Relaxed structures: InH2F

Biaxial strain was applied to InH2F in the (001) plane. Positive strain is tensile. Indices refer to the conventional cell of the ordered crystal (P4/mmm). The atoms and the rest of the lattice relaxed, so that the only stress is the imposed one.

InH2F (P4/mmm), relaxed in PBEsol (ABINIT):
{"group": "P4/mmm", "cell": {"a": 3.766, "c": 4.302}, "sites": [["F", "1c", 0.5, 0.5, 0], ["H", "2e", 0, 0.5, 0.5], ["In", "1d", 0.5, 0.5, 0.5]]}

InH2F (P4/mmm), -0.5% biaxial strain in the (001) plane, relaxed in PBEsol (ABINIT):
{"group": "P4/mmm", "cell": {"a": 3.747, "c": 4.304}, "sites": [["F", "1c", 0.5, 0.5, 0], ["H", "2e", 0, 0.5, 0.5], ["In", "1d", 0.5, 0.5, 0.5]]}

InH2F (P4/mmm), -1% biaxial strain in the (001) plane, relaxed in PBEsol (ABINIT):
{"group": "P4/mmm", "cell": {"a": 3.728, "c": 4.306}, "sites": [["F", "1c", 0.5, 0.5, 0], ["H", "2e", 0, 0.5, 0.5], ["In", "1d", 0.5, 0.5, 0.5]]}

InH2F (P4/mmm), -1.5% biaxial strain in the (001) plane, relaxed in PBEsol (ABINIT):
{"group": "P4/mmm", "cell": {"a": 3.709, "c": 4.308}, "sites": [["F", "1c", 0.5, 0.5, 0], ["H", "2e", 0, 0.5, 0.5], ["In", "1d", 0.5, 0.5, 0.5]]}

InH2F (P4/mmm), -1.5% biaxial strain in the (001) plane, other dimensions held, relaxed in PBEsol (ABINIT):
{"group": "P4/mmm", "cell": {"a": 3.709, "c": 4.302}, "sites": [["F", "1c", 0.5, 0.5, 0], ["H", "2e", 0, 0.5, 0.5], ["In", "1d", 0.5, 0.5, 0.5]]}
